Relaxed structures: amorphous C50H50 at 2.296 g/cm³

A learned potential made each cell by melting and quenching, and DFT then relaxed it at 0 K.

A cell of the glass, at a fixed density (76 C and 76 H atoms), relaxed in r2SCAN+rVV10:
152
Lattice="8.9445 0 0 0 8.9445 0 0 0 8.9445" pbc="T T T"
H 4.21 6.689 0.136
H 2.704 7.88 0.088
H 8.039 8.77 0.098
C 7.691 0.832 0.228
C 0.599 5.135 0.272
H 2.825 0.44 0.391
H 5.303 1.824 0.546
C 6.467 5.746 0.621
H 8.201 7.035 0.567
C 1.21 1.66 0.654
H 7.119 3.71 0.691
H 4.079 2.882 0.766
C 4.654 3.773 0.819
C 2.116 7.313 0.761
C 3.652 4.857 0.949
C 1.508 3.03 0.959
H 1.286 7.94 1.049
C 4.949 8.725 1
C 4.164 6.261 1.137
H 3.895 8.65 1.192
C 5.472 1.101 1.32
C 6.804 4.49 1.362
C 6.946 0.88 1.524
H 1.053 1.072 1.551
C 5.575 6.447 1.61
H 0.332 6.802 1.633
H 7.986 2.608 1.749
H 3.21 2.488 1.83
H 3.114 4.559 1.842
C 0.328 4.756 1.806
C 3.014 6.92 1.797
C 5.617 3.842 1.987
C 5.682 7.859 1.981
C 1.176 3.632 2.109
C 7.009 8.461 2.088
C 7.901 4.571 2.299
H 3.056 0.927 2.413
C 7.424 1.977 2.407
H 5.766 5.915 2.505
H 2.235 8.67 2.457
H 1.956 5.412 2.616
C 8.209 8.118 2.576
C 4.999 1.58 2.69
C 3.494 1.877 2.665
H 5.134 4.478 2.717
C 0.021 6.886 2.651
C 6.055 2.652 2.839
C 0.159 0.188 2.91
C 2.399 6.337 2.946
H 7.879 3.74 2.952
C 8.66 5.539 3.032
H 3.858 8.131 2.987
C 4.899 8.105 3.308
C 1.475 8.634 3.269
C 8.462 1.396 3.412
C 1.414 3.242 3.489
H 4.672 6.098 3.532
H 6.895 6.432 3.51
C 1.26 7.173 3.452
H 3.101 6.028 3.683
C 5.237 0.541 3.77
C 2.756 2.493 3.833
H 6.103 2.999 3.859
H 3.996 4.205 4.022
H 6.267 0.592 4.086
C 0.542 2.184 4.144
H 7.801 1.013 4.194
C 5 6.902 4.181
H 7.515 3.555 4.373
H 7.692 8.23 4.377
C 1.277 4.315 4.528
H 5.691 4.612 4.514
H 2.072 5.03 4.509
C 8.914 5.075 4.521
C 6.425 6.547 4.47
C 2.081 0.161 4.555
H 4.635 0.826 4.62
C 3.725 3.33 4.607
H 3.132 8.859 4.556
C 1.861 1.595 4.695
H 4.625 2.774 4.828
C 1.027 7.067 4.893
H 0.029 2.621 4.966
C 7.707 4.362 5.049
C 6.43 5.172 5.075
H 3.047 6.895 5.092
C 7.143 7.683 5.116
H 6.846 2.207 5.262
C 4.078 6.698 5.341
H 3.321 3.669 5.542
H 1.407 3.852 5.506
H 4.11 5.631 5.512
C 0.329 6.126 5.495
H 8.372 0.832 5.565
C 1.372 8.278 5.579
H 6.475 8.37 5.583
H 1.937 1.913 5.719
H 0.405 8.731 5.723
H 3.496 1.207 5.822
H 7.862 7.379 5.828
H 5.655 0.627 6.014
H 6.001 5.207 6.071
C 7.176 2.348 6.292
C 7.957 3.648 6.35
H 0.071 3.438 6.433
C 8.031 1.12 6.537
H 5.334 7.919 6.462
H 5.261 3.211 6.613
H 2.828 5.179 6.642
C 4.407 7.418 6.582
C 3.761 0.906 6.815
H 7.411 0.312 6.853
C 5.236 1.063 6.902
H 0.88 2.05 6.968
C 5.861 2.408 7.03
C 0.363 6.077 6.972
C 1.936 8.072 6.962
H 6.593 6.666 7.064
C 3.419 8.394 7.098
H 2.458 2.516 7.251
H 3.596 3.734 7.261
C 0.271 1.286 7.423
C 3.435 4.774 7.443
H 6.604 4.797 7.435
H 4.421 5.214 7.427
H 4.607 6.727 7.386
H 7.848 7.843 7.389
C 1.394 6.744 7.519
C 7.584 4.366 7.58
H 5.594 0.465 7.721
C 3.027 1.78 7.794
H 1.233 3.622 7.832
C 7.036 7.292 7.817
C 1.215 0.143 7.862
H 6.001 2.63 8.075
C 8.486 5.422 8.135
H 3.637 8.367 8.148
H 6.3 7.971 8.183
H 7.399 3.602 8.292
H 6.955 0.993 8.409
H 3.74 2.334 8.374
H 0.595 8.506 8.529
C 2.155 0.972 8.696
C 2.713 4.944 8.727
H 5.808 5.477 8.747
C 8.825 1.738 8.814
H 8.507 2.763 8.81
H 5.187 3.835 8.829
C 1.501 4.002 8.807
C 1.715 6.173 8.844
C 7.594 6.439 8.852
H 5.132 8.422 8.934

A cell of the glass, at a fixed density (76 C and 76 H atoms), relaxed in r2SCAN+rVV10:
152
Lattice="8.9445 0 0 0 8.9445 0 0 0 8.9445" pbc="T T T"
H 5.021 3.318 0.1
H 0.825 4.426 0.148
C 4.671 6.038 0.143
H 1.585 0.264 0.152
H 7.367 0.52 0.174
H 0.185 1.194 0.152
C 1.992 8.229 0.16
C 3.779 0.956 0.319
C 5.255 1.229 0.326
C 0.931 3.355 0.26
C 8.035 6.985 0.349
C 2.388 2.994 0.494
H 2.628 5.905 0.518
C 4.326 7.494 0.53
H 2.997 3.903 0.566
C 6.747 7.583 0.818
C 7.148 0.079 1.135
C 0.312 1.33 1.221
C 7.526 3.069 1.18
H 1.08 5.608 1.192
H 3.412 1.009 1.311
H 1.354 1.211 1.422
C 0.049 2.791 1.36
H 7.41 4.117 1.396
H 5.399 4.373 1.365
C 4.925 5.336 1.351
C 2.008 6.109 1.371
H 2.49 2.616 1.508
C 1.804 7.62 1.549
C 6.064 1.009 1.61
C 8.588 6.822 1.69
H 6.477 7.112 1.742
C 8.484 0.24 1.917
C 4.194 7.479 2.049
C 6.628 2.316 2.071
H 7.137 5.418 2.088
H 5.73 2.898 2.249
H 2.489 5.629 2.204
C 0.414 7.9 2.248
C 2.887 8.152 2.301
H 4 2.198 2.394
H 0.512 4.511 2.358
C 4.708 6.048 2.441
C 8.026 5.885 2.454
C 0.579 3.469 2.562
H 1.622 3.265 2.662
H 4.022 3.858 2.713
C 2.862 0.486 2.858
C 5.34 0.632 2.878
H 8.169 0.569 2.895
H 7.103 2.199 3.024
H 6.637 3.993 3.007
C 4.071 1.382 3.115
C 5 8.173 3.075
H 5.887 7.624 3.182
H 0.794 0.9 3.374
C 1.82 1.125 3.453
H 0.064 3.276 3.48
H 1.559 5.784 3.518
H 6.053 0.857 3.659
C 3.97 4.322 3.692
H 2.972 4.734 3.749
C 5.086 5.375 3.738
C 8.45 5.632 3.729
H 7.084 7.324 3.667
C 0.639 7.704 3.778
C 6.349 4.402 3.944
C 0.782 6.217 4.134
H 3.316 7.33 4.055
H 1.571 8.155 4.078
H 7.705 1.464 4.241
H 2.016 3.133 4.17
C 4.138 7.985 4.306
C 2.276 2.108 4.406
C 3.751 1.996 4.455
H 6.09 2.331 4.492
C 7.601 4.952 4.535
C 7.261 7.97 4.488
H 0.354 1.987 4.579
H 3.669 8.878 4.628
C 4.282 3.336 4.728
C 8.527 8.259 4.676
C 5.775 3.308 4.836
C 8.311 2.002 4.948
H 3.145 6.184 4.912
H 7.997 3.016 5.008
C 5.309 6.071 5.047
H 6.362 6.075 5.228
H 5.895 0.438 5.289
H 4.043 1.353 5.283
H 1.813 1.924 5.353
H 1.305 3.698 5.436
C 4.949 7.464 5.363
C 6.199 8.344 5.448
C 1.185 6.143 5.596
H 2.381 0.078 5.681
H 3.863 3.656 5.678
H 2.76 4.744 5.67
H 4.932 5.393 5.786
C 2.656 5.801 5.775
C 7.908 4.883 5.862
H 1.042 7.138 5.947
C 8.774 8.829 6.012
C 8.224 1.265 6.209
H 0.88 8.888 6.209
C 6.079 3.397 6.263
C 1.004 3.916 6.441
C 0.307 5.213 6.387
H 7.202 1.29 6.526
H 8.108 6.868 6.498
C 2.772 0.352 6.638
H 5.39 1.52 6.703
H 2.285 2.362 6.671
H 0.335 3.146 6.748
C 7.045 4.206 6.718
C 4.413 7.382 6.746
C 8.074 7.847 6.94
C 6.652 8.218 6.886
H 8.762 1.732 7.022
C 3.438 6.253 7
C 5.292 2.516 7.13
H 4.213 2.7 7.075
H 1.863 3.969 7.098
H 6.171 6.239 7.167
H 1.567 7.766 7.188
H 4.655 0.375 7.331
C 2.307 1.511 7.343
C 3.833 8.611 7.298
H 6.517 0.202 7.413
H 4.979 4.781 7.385
H 0.197 5.587 7.391
C 5.756 7.204 7.446
H 1.238 1.379 7.537
H 2.744 6.648 7.69
C 4.157 5.278 7.883
C 7.264 4.223 8.137
C 1.186 7.468 8.146
H 7.659 2.152 8.223
H 3.487 4.488 8.193
H 0.603 2.913 8.289
H 1.288 6.4 8.258
C 8.714 7.841 8.274
H 8.257 4.545 8.373
H 5.627 0.468 8.606
C 2.935 1.934 8.57
C 5.62 2.53 8.598
H 6.572 4.9 8.634
H 8.711 8.867 8.571
C 7.063 2.893 8.736
C 3.46 8.478 8.786
H 7.856 6.023 8.863
C 5.628 7.23 8.891

A cell of the glass, at a fixed density (76 C and 76 H atoms), relaxed in r2SCAN+rVV10:
152
Lattice="8.9445 0 0 0 8.9445 0 0 0 8.9445" pbc="T T T"
C 3.767 1.98 0.096
C 4.345 7.668 0.064
C 1.555 0.656 0.219
H 0.705 2.842 0.202
C 8.063 4.376 0.181
C 2.449 4.043 0.325
C 5.395 8.735 0.299
H 4.921 4.868 0.356
H 6.028 3.581 0.52
H 0.149 4.489 0.469
H 0.248 7.993 0.541
H 2.14 8.774 0.526
H 6.916 1.644 0.592
C 8.123 8.04 0.558
C 4.659 0.964 0.864
H 7.593 3.893 1.017
H 1.889 4.715 0.965
H 0.986 0.984 1.08
C 3.34 3.123 1.107
C 5.426 4.293 1.109
C 7.693 6.708 1.102
H 5.423 1.61 1.244
H 3.521 6.18 1.22
H 5.982 8.419 1.158
H 7.856 8.877 1.202
H 0.656 5.887 1.34
C 4.309 6.916 1.302
H 5.226 6.371 1.406
H 2 7.406 1.449
H 2.668 2.562 1.733
H 8.445 2.783 1.661
H 6.15 4.855 1.676
H 6.789 6.797 1.699
H 2.929 0.468 1.781
C 4.512 3.477 1.797
H 1.138 2.527 1.967
C 8.786 6.21 1.981
C 3.953 0.396 2.053
H 2.822 5.354 2.348
H 6.622 1.758 2.44
H 8.819 8.227 2.441
C 0.208 2.717 2.47
C 1.804 7.723 2.462
C 4.165 7.847 2.46
H 1.79 8.795 2.481
H 8.16 0.899 2.576
H 1.204 4.499 2.567
H 6.859 3.466 2.707
H 6.844 8.291 2.725
C 8.287 5.104 2.766
C 0.41 7.365 2.777
H 2.013 1.466 2.936
C 4.848 2.73 2.966
H 2.43 3.612 2.99
C 6.322 2.598 3.052
C 0.342 4.11 3.083
H 5.05 7.765 3.07
C 4.094 1.343 3.21
C 8.77 1.502 3.227
H 6.256 5.087 3.249
C 2.994 7.282 3.237
C 2.961 5.784 3.328
H 0.625 0.863 3.548
H 4.987 5.538 3.512
C 7.196 5.436 3.645
C 2.723 1.685 3.705
H 7.048 6.513 3.651
C 6.95 8.551 3.761
C 2.745 3.164 3.906
H 2.061 5.572 3.86
H 6.667 2.363 4.04
C 4.16 3.603 4.048
C 4.12 5.139 4.01
H 8.166 1.704 4.09
C 0.177 7.364 4.221
H 3.021 7.691 4.227
C 4.68 0.644 4.356
C 6.009 0.267 4.504
H 8.893 6.341 4.549
C 0.671 4.261 4.556
H 0.807 5.345 4.632
H 5.292 7.134 4.643
C 8.023 8.197 4.552
H 1.906 8.912 4.6
H 1.075 7.614 4.759
C 2.417 0.866 4.936
C 1.893 3.621 4.941
H 6.421 4.248 5.077
C 7.225 4.94 5.066
H 0.553 1.716 5.241
H 5.817 2.949 5.179
C 4.79 3.216 5.339
C 3.784 0.478 5.361
H 8.153 3.03 5.369
C 8.477 4.071 5.479
C 4.175 5.558 5.478
C 5.293 6.607 5.587
H 8.562 0.739 5.738
H 4.405 2.298 5.734
H 2.058 5.575 5.672
H 7.348 6.929 5.748
H 2.774 7.172 5.704
C 1.428 1.55 5.841
C 6.509 0.44 5.864
C 6.702 6.095 5.899
C 7.913 8.834 5.86
C 2.896 6.148 6.017
H 6.534 1.506 6.086
C 1.979 2.898 6.165
C 4.43 4.298 6.212
H 6.776 3.223 6.286
H 0.622 6.734 6.253
H 3.004 2.655 6.383
H 1.467 8.197 6.506
C 4.176 8.844 6.602
H 1.146 0.959 6.697
C 4.922 7.525 6.693
H 8.277 1.753 6.914
C 0.047 4.245 6.916
H 6.748 5.928 6.95
C 5.649 8.814 6.906
C 0.794 7.499 6.998
H 8.937 5.309 7.082
C 8.398 8.186 7.11
H 6.143 4.529 7.209
C 6.645 3.594 7.283
C 1.474 3.737 7.276
H 3.478 0.011 7.407
C 3.964 3.923 7.421
H 2.531 1.391 7.521
C 2.905 6.118 7.518
C 4.349 6.765 7.848
C 8.109 2.066 7.927
C 8.004 3.585 7.86
C 2.786 4.63 7.896
C 5.845 2.611 7.955
C 4.507 2.735 8.023
H 4.991 5.909 8.025
H 8.003 6.175 8.074
C 1.613 6.779 8.06
C 6.342 0.147 8.174
C 7.637 8.35 8.184
H 0.86 0.295 8.426
C 6.781 1.59 8.451
H 8.864 1.63 8.526
C 2.376 1.699 8.529
H 1.013 5.991 8.495
C 1.592 3.006 8.596
H 6.461 5.723 8.65
C 7.502 5.745 8.923
H 1.871 7.411 8.876
H 3.417 8.213 8.934

A cell of the glass, at a fixed density (76 C and 76 H atoms), relaxed in r2SCAN+rVV10:
152
Lattice="8.9445 0 0 0 8.9445 0 0 0 8.9445" pbc="T T T"
C 8.282 4.968 0.037
H 3.344 8.475 0.018
H 8.498 1.076 0.116
C 2.306 2.759 0.078
H 2.706 4.805 0.127
H 5.122 3.192 0.218
H 8.641 6.96 0.185
C 6.091 7.961 0.15
C 0.73 4.669 0.272
H 1.278 8.3 0.306
C 5.131 5.297 0.446
C 7.831 6.277 0.357
H 3.754 6.904 0.357
H 6.93 8.591 0.476
C 4.455 3.973 0.567
C 4.093 1.261 0.748
H 6.166 1.134 0.8
H 0.343 2.592 0.788
C 1.117 3.328 0.852
H 1.168 5.455 0.875
H 6.026 5.175 1.021
C 4.381 6.43 1.094
C 2.86 1.881 1.165
H 2.036 1.178 1.287
H 0.882 6.9 1.275
C 1.227 7.912 1.313
C 5.289 1.275 1.397
H 7.716 2.157 1.44
C 7.402 3.188 1.375
C 5.384 7.51 1.406
H 2.233 7.831 1.644
H 2.552 5.605 1.669
H 0.322 0.834 1.76
H 6.4 3.223 1.757
H 4.826 8.326 1.795
C 7.567 6.401 1.908
H 3.02 0.167 1.97
C 4.134 3.68 2.018
H 8.048 3.745 2.028
H 8.251 8.423 1.982
H 7.29 5.399 2.148
C 3.448 5.955 2.158
C 0.314 8.759 2.162
C 2.971 2.782 2.323
C 1.547 3.448 2.321
C 6.515 7.285 2.307
H 4.964 3.103 2.372
H 8.48 6.595 2.46
H 7.504 0.914 2.637
H 1.589 4.498 2.558
H 6.115 4.615 2.58
C 5.435 1.125 2.735
H 3.102 6.715 2.811
C 4.065 4.854 2.927
H 3.562 7.944 3.032
C 3.181 8.927 2.99
H 5.72 6.212 3.061
H 1.204 6.476 3.123
H 0.733 1.714 3.175
H 8.321 4.989 3.217
C 5.481 5.177 3.232
C 6.683 0.665 3.282
C 0.755 2.748 3.416
C 4.218 0.924 3.535
H 7.549 2.798 3.546
C 6.568 8.098 3.512
C 3.414 2.167 3.632
C 0.71 8.855 3.617
H 4.599 7.33 3.72
C 2.004 0.042 3.844
H 5.955 2.819 3.822
H 2.525 1.821 4.111
C 8.411 3.125 4.095
H 2.368 4.26 4.091
C 1.427 6.109 4.103
H 7.481 7.828 4.059
C 3.403 4.431 4.223
C 8.392 4.609 4.215
H 6.933 1.058 4.264
H 1.414 2.81 4.273
C 5.279 7.865 4.351
C 3.995 3.148 4.587
C 5.479 3.345 4.632
C 5.847 4.803 4.568
C 0.694 5.195 4.736
C 4.578 0.206 4.797
C 0.017 0.04 4.928
H 2.219 0.278 4.874
C 2.59 6.536 4.908
H 2.876 7.555 4.95
C 7.243 5.099 5.022
H 7.338 6.182 5.035
H 3.668 8.784 5.236
C 3.593 5.457 5.266
C 8.43 2.55 5.496
H 5.843 2.946 5.533
H 0.241 6.957 5.549
H 7.08 8.302 5.515
C 5.086 5.588 5.599
C 5.381 7.071 5.609
C 8.527 1.1 5.729
H 6.054 1.414 5.656
H 2.443 2.342 5.704
H 0.469 2.87 5.833
C 3.426 2.765 5.889
C 0.407 7.942 5.915
C 5.162 0.901 5.978
C 1.205 4.996 6.115
H 1.467 8.06 6.098
C 2.452 5.812 6.196
H 4.502 7.392 6.157
C 6.497 7.837 6.282
H 3.228 3.657 6.441
H 1.384 3.969 6.407
C 7.131 4.56 6.427
C 7.496 3.113 6.566
C 4.198 1.812 6.706
H 6.61 2.503 6.662
H 2.806 0.222 6.767
H 0.474 5.38 6.824
H 7.898 6.388 6.761
C 5.696 4.941 6.869
C 5.685 8.87 6.921
C 8.317 0.666 7.031
H 1.468 2.14 7.082
H 5.158 4.025 7.09
H 7.818 5.014 7.132
C 7.453 7.245 7.199
C 8.627 8.206 7.193
H 3.167 7.515 7.279
C 2.589 6.616 7.432
C 3.199 0.979 7.452
H 4.791 2.334 7.468
H 3.404 4.134 7.698
H 0.234 3.117 7.806
H 4.804 6.547 7.765
H 1.605 6.906 7.782
C 1.995 1.751 7.937
C 8.138 2.873 7.902
C 5.58 5.856 8.061
H 0.32 8.059 8.054
C 7.952 1.443 8.188
H 3.043 6.057 8.218
C 5.251 8.73 8.162
H 1.244 4.764 8.266
H 1.311 1.031 8.378
H 6.89 1.308 8.405
C 6.736 6.8 8.424
C 3.96 0.355 8.572
H 6.484 3.897 8.565
C 3.21 3.93 8.731
C 7.479 3.751 8.923

A cell of the glass, at a fixed density (76 C and 76 H atoms), relaxed in r2SCAN+rVV10:
152
Lattice="8.9445 0 0 0 8.9445 0 0 0 8.9445" pbc="T T T"
H 3.146 1.028 0.143
C 8.552 0.319 0.184
H 5.018 2.318 0.175
C 5.51 8.309 0.254
C 7.402 3.54 0.461
C 7.309 1.077 0.622
H 4.909 7.542 0.72
H 2.307 4.438 0.818
H 8.714 6.852 0.889
C 1.958 8.313 0.859
C 2.961 0.452 1.025
H 5.239 3.796 0.992
C 7.517 4.793 0.956
H 6.26 6.608 0.959
H 0.801 1.928 1.148
C 4.966 4.834 1.129
C 0.567 6.161 1.143
C 0.588 8.864 1.23
H 3.906 0.075 1.325
C 6.365 0.081 1.263
C 6.311 5.584 1.257
C 7.434 2.445 1.414
H 2.942 3.068 1.406
H 1.049 3.426 1.404
H 3.025 6.234 1.735
H 2.213 7.672 1.696
H 4.956 2.095 1.844
C 8.704 5.046 1.823
H 6.947 8.267 1.804
C 0.917 1.178 1.907
H 6.444 2.504 1.857
H 0.097 8.2 1.903
H 5.761 0.574 1.999
H 1.097 6.602 1.965
H 4.243 7.603 2.128
C 2.382 1.189 2.176
C 0.437 3.787 2.205
C 2.989 2.505 2.329
H 6.429 5.67 2.335
H 2.257 4.867 2.411
H 7.97 0.785 2.606
C 8.326 2.808 2.642
C 4.408 4.954 2.553
C 3.045 5.566 2.588
C 4.399 2.404 2.719
C 8.79 1.424 2.894
H 7.825 6.587 2.912
H 2.638 0.571 3.025
H 4.709 0.036 3.128
H 2.458 3.062 3.058
H 1.053 3.987 3.073
H 5.004 5.705 3.062
C 8.351 5.669 3.119
C 4.483 7.934 3.121
H 5.932 3.736 3.157
C 4.862 3.691 3.291
H 5.369 7.391 3.403
H 1.371 8.269 3.366
H 4.543 1.621 3.455
H 8.595 7.975 3.467
H 0.317 5.96 3.621
H 6.8 8.686 3.689
C 7.67 3.426 3.797
C 2.698 6.354 3.804
H 1.626 6.467 3.829
H 6.304 1.33 3.962
C 7.648 4.757 4.032
H 6.904 7.149 3.992
C 3.37 7.647 3.994
C 0.497 8.411 3.972
C 0.164 0.909 4.206
H 2.487 3.948 4.154
H 2.175 1.056 4.389
H 1.372 2.614 4.364
H 7.078 2.798 4.422
C 6.652 0.446 4.488
C 1.338 1.607 4.755
H 3.35 1.859 4.795
C 4.571 3.812 4.76
C 6.609 6.699 4.909
C 3.149 4.223 4.952
H 5.181 4.661 5.058
C 6.958 5.376 5.081
C 3.09 5.685 5.097
C 3.141 8.272 5.149
C 7.97 0.769 5.178
H 4.102 6.029 5.294
H 0.094 6.861 5.273
C 0.578 7.817 5.308
H 5.755 2.175 5.372
C 5.691 8.884 5.536
H 0.317 5.399 5.629
H 7.81 1.674 5.733
C 4.897 2.699 5.745
C 4.172 0.218 5.758
C 3.793 1.711 5.766
H 8.806 3.152 5.778
H 2.759 3.7 5.805
C 5.934 7.465 5.779
C 1.989 7.711 5.967
H 7.116 2.885 6.071
C 8.648 8.736 6.137
C 1.389 1.701 6.223
C 2.256 6.237 6.184
H 6.032 0.468 6.416
C 6.918 4.922 6.471
C 0.989 5.472 6.476
C 0.56 2.944 6.581
C 2.734 1.937 6.737
H 7.958 8.155 6.723
H 3.961 4.822 6.786
H 7.862 5.288 6.816
H 4.133 8.862 6.804
C 6.782 3.507 6.87
C 1.347 4.14 6.868
C 0.735 0.489 6.979
C 5.32 3.22 7.126
H 2.853 6.164 7.078
C 5.545 6.96 7.094
H 4.475 7.125 7.223
C 5.881 5.534 7.335
C 1.834 8.404 7.299
H 2.681 0.139 7.442
H 7.088 1.05 7.408
C 4.714 4.622 7.521
H 6.774 8.559 7.629
H 8.832 6.944 7.657
H 4.676 1.276 7.789
C 2.217 4.018 7.833
C 0.385 5.985 7.751
C 8.889 2.61 7.928
C 2.778 2.7 8.005
C 5.343 2.048 8.121
C 7.432 2.949 8.069
C 6.314 7.738 8.11
C 0.341 1.177 8.197
C 6.76 1.641 8.245
H 8.6 5.286 8.156
H 6.381 5.488 8.285
H 3.714 2.839 8.477
H 7.12 7.11 8.471
H 3.142 7.356 8.466
C 2.073 7.524 8.569
H 8.224 8.376 8.621
H 4.801 0.022 8.741
H 1.297 1.281 8.655
H 0.461 3.214 8.656
H 4.22 6.245 8.72
H 2.186 2.268 8.796
C 1.442 6.136 8.823
C 2.534 4.982 8.86
C 4.089 5.179 8.85

A cell of the glass, at a fixed density (76 C and 76 H atoms), relaxed in r2SCAN+rVV10:
152
Lattice="8.9445 0 0 0 8.9445 0 0 0 8.9445" pbc="T T T"
C 7.313 1.045 0.024
H 5.216 1.416 0.048
C 8.506 1.907 0.115
C 1.393 3.962 0.119
C 6.498 6.724 0.064
C 0.782 1.048 0.201
H 2.168 3.205 0.167
C 1.144 7.477 0.234
C 6.15 1.867 0.337
H 3.258 2.046 0.323
H 5.189 4.404 0.36
C 7.006 5.316 0.394
H 7.261 7.428 0.358
H 2.18 7.653 0.427
C 3.089 5.773 0.494
H 4.666 0.016 0.72
H 7.405 0.265 0.756
C 5.22 6.91 0.835
H 3.601 4.995 0.992
H 7.87 5.405 1.02
H 7.58 3.473 1.095
C 5.867 4.655 1.148
C 8.455 2.887 1.247
H 2.634 6.249 1.343
H 3.75 3.746 1.406
C 0.644 3.852 1.365
H 8.39 7.018 1.418
H 2.226 0.236 1.463
C 4.955 8.235 1.462
C 1.444 0.968 1.595
H 0.225 4.794 1.621
C 0.51 7.082 1.592
C 6.124 2.117 1.742
H 4.049 1.352 1.805
H 0.87 6.085 1.791
C 5.357 5.858 1.863
H 2.971 7.628 1.91
H 7.028 8.261 1.898
C 2.156 2.147 2.117
C 5.752 3.489 2.126
H 8.336 2.383 2.18
H 8.368 0.524 2.292
C 4.212 3.391 2.308
C 6.097 8.648 2.279
H 4.473 5.673 2.437
C 3.821 8.046 2.398
C 3.564 2.059 2.453
C 1.532 3.396 2.454
H 6.153 6.177 2.519
C 0.438 0.367 2.636
C 6.126 1.114 2.631
H 8.065 5.644 2.599
H 2.244 4.153 2.723
C 0.736 7.87 2.839
H 3.535 0.013 2.871
H 3.929 4.038 3.129
H 2.134 5.879 3.097
H 1.782 7.831 3.062
H 4.12 7.374 3.177
H 5.938 8.116 3.187
H 0.897 3.205 3.32
H 8.7 4.178 3.348
H 7.263 7.164 3.27
H 3.711 1.697 3.462
C 6.294 3.669 3.459
C 8.241 5.14 3.527
H 7.819 2.132 3.671
C 0.616 1.051 3.918
C 5.719 1.413 3.937
H 3.711 5.898 3.867
H 2.529 0.206 4.027
C 2.658 5.994 4.029
H 5.271 6.05 3.957
C 8.715 2.009 4.241
C 6.941 4.737 4.165
C 0.102 7.347 4.168
C 7.558 7.575 4.213
H 7.376 8.651 4.175
C 5.886 2.724 4.322
C 0.105 5.925 4.432
H 4.864 8.452 4.373
H 2.454 6.96 4.457
C 1.9 0.852 4.616
H 2.385 1.823 4.631
C 4.956 0.521 4.678
H 1.647 3.827 4.728
H 2.361 5.231 4.712
C 5.933 5.689 4.72
H 0.576 7.907 4.95
H 7.31 4.227 5.051
H 4.07 4.753 5.176
C 6.625 6.929 5.243
C 8.911 2.762 5.449
H 4.133 7.231 5.403
H 5.879 7.688 5.37
H 3.409 2.862 5.456
H 7.618 0.448 5.605
C 5.471 3.253 5.6
C 0.963 3.88 5.563
C 5.066 4.749 5.601
C 4.263 0.95 5.727
C 0.333 5.313 5.734
C 1.932 0.331 6.022
C 4.26 2.414 5.991
H 8.306 4.963 6.055
H 6.42 1.52 6.222
H 1.272 8.452 6.182
C 7.397 1.121 6.418
H 6.243 3.182 6.367
H 1.466 6.996 6.379
C 3.799 7.42 6.411
C 3.404 0.023 6.514
C 8.351 2.198 6.514
H 2.709 5.387 6.498
H 2.847 6.939 6.461
C 7.12 6.666 6.623
H 5.626 8.772 6.566
H 1.509 1.086 6.667
C 1.624 3.618 6.841
H 7.219 5.592 6.753
C 0.664 6.421 6.801
H 2.047 2.624 6.863
C 8.414 7.257 6.936
C 4.928 5.079 7.053
C 2.602 4.654 7.274
C 4.204 2.707 7.419
C 4.677 6.555 7.407
H 5.88 4.823 7.506
C 6.008 8.544 7.533
C 3.929 4.136 7.642
C 6.095 7.09 7.614
C 7.295 0.323 7.671
H 5.237 2.606 7.685
H 0.055 4.646 7.679
C 8.464 8.376 7.712
C 8.451 2.764 7.84
C 3.267 0.513 7.891
H 7.498 3.297 7.932
C 0.571 3.736 7.868
H 5.272 8.926 8.209
C 3.508 1.755 8.263
C 0.964 6.233 8.307
H 1.52 1.539 8.525
H 7.333 4.776 8.464
H 2.657 8.866 8.526
C 2.04 5.226 8.573
C 0.53 8.658 8.596
H 3.977 4.18 8.703
H 0.043 5.843 8.702
H 6.222 2.819 8.78
C 4.082 6.699 8.812
H 3.612 7.659 8.753
